Relaxed structures: Pm-3m BaMoO3(111) on P-3m1 Ba5Nb4O15(0001)

1 cell of BaMoO3(111) on 1 of Ba5Nb4O15(0001), with [1-10] along [11-20]; the film is strained by +1.6% and +1.6% in the plane and −1.1% along its normal. The learned potential PET-MAD placed the film on the substrate, for up to three pairs of terminations. DFT then relaxed up to 6 Å on each side of the interface, with the rest of the substrate held and the rest of the film rigid, and the same atoms of each slab alone.

The interface (15 Ba, 5 Mo, 8 Nb and 45 O atoms), relaxed in r2SCAN+rVV10:
73
Lattice="5.789 0 0 -2.8945 5.0134 0 0 0 46.08" pbc="T T F"
Ba 0.001 3.347 6.653
O 1.411 0.825 6.909
O 4.366 0.81 6.912
O 2.9 3.378 6.913
Nb 0 0.001 7.727
Ba 2.894 1.672 8.969
O -0.001 1.716 9.222
O -1.408 4.158 9.221
O 1.41 4.155 9.223
Nb 0 3.344 10.267
Ba 0 0 11.499
O 2.894 0 11.499
O -1.447 2.507 11.499
O 1.447 2.507 11.499
Nb 2.894 1.671 12.737
O 1.469 0.848 13.761
O 4.32 0.848 13.761
O 2.894 3.317 13.761
Ba 0 3.342 13.955
Nb 0 0 15.232
O 0 1.647 16.059
O -1.469 4.19 16.059
O 1.468 4.19 16.059
Ba 2.894 1.671 16.537
Ba 0 3.342 18.213
O 1.426 0.823 18.691
O 4.363 0.823 18.691
O 2.894 3.367 18.691
Nb 0 0 19.518
Ba 2.894 1.671 20.795
O 0 1.696 20.99
O -1.426 4.165 20.99
O 1.426 4.165 20.99
Nb 0 3.342 22.013
Ba 0 0 23.251
O 2.894 0 23.251
O -1.447 2.507 23.251
O 1.447 2.507 23.251
Nb 2.892 1.672 24.416
O 1.452 0.841 25.581
O 4.331 0.841 25.581
Ba -0.002 3.342 25.61
O 2.892 3.335 25.581
Nb 5.787 0 26.803
O -0.006 1.667 27.916
O -1.456 4.182 27.913
O 1.447 4.183 27.917
Ba 2.89 1.671 27.979
Mo 0.001 3.34 29.113
O 2.891 0.008 30.239
O 1.447 2.506 30.23
O 4.332 2.503 30.239
Ba 2.891 5.012 30.293
Mo 2.897 1.668 31.383
O 1.451 0.835 32.538
O 4.347 0.831 32.546
Ba 0.001 3.339 32.54
O 2.897 3.337 32.538
Mo 5.784 0.001 33.719
O 0.005 1.665 34.836
Ba 2.901 1.667 34.837
O -1.443 4.177 34.838
O 1.456 4.171 34.836
Mo 0.005 3.339 35.951
O -1.42 2.519 37.105
O 1.432 2.514 37.106
O 0.007 4.983 37.105
Ba -2.891 5.009 37.215
Mo 2.896 1.669 38.438
O 1.534 0.873 39.299
O 4.268 0.884 39.295
O 2.895 3.246 39.301
Ba 0.004 3.339 39.414

The strained slab of Pm-3m BaMoO3(111) alone (5 Ba, 5 Mo and 15 O atoms), relaxed in r2SCAN+rVV10:
25
Lattice="5.789 0 0 -2.8945 5.0134 0 0 0 23.04" pbc="T T F"
Mo -0.014 3.35 6.569
O 1.492 2.482 7.149
O 2.871 0.082 7.152
O 4.259 2.485 7.152
Ba 5.775 0.008 7.399
Mo 2.884 1.677 8.392
O 4.359 0.825 9.548
O 1.417 0.831 9.551
O 2.885 3.37 9.551
Ba -0.011 3.348 9.722
Mo 5.781 0.004 10.768
O -0.004 1.671 11.9
Ba 2.891 1.673 11.901
O -1.452 4.183 11.903
O 1.446 4.178 11.9
Mo -0.005 3.346 13.016
O -1.43 2.526 14.17
O 1.422 2.52 14.171
O -0.003 4.989 14.17
Ba 5.783 0.002 14.279
Mo 2.886 1.676 15.503
O 1.525 0.88 16.364
O 4.258 0.891 16.359
O 2.885 3.253 16.366
Ba -0.006 3.346 16.478
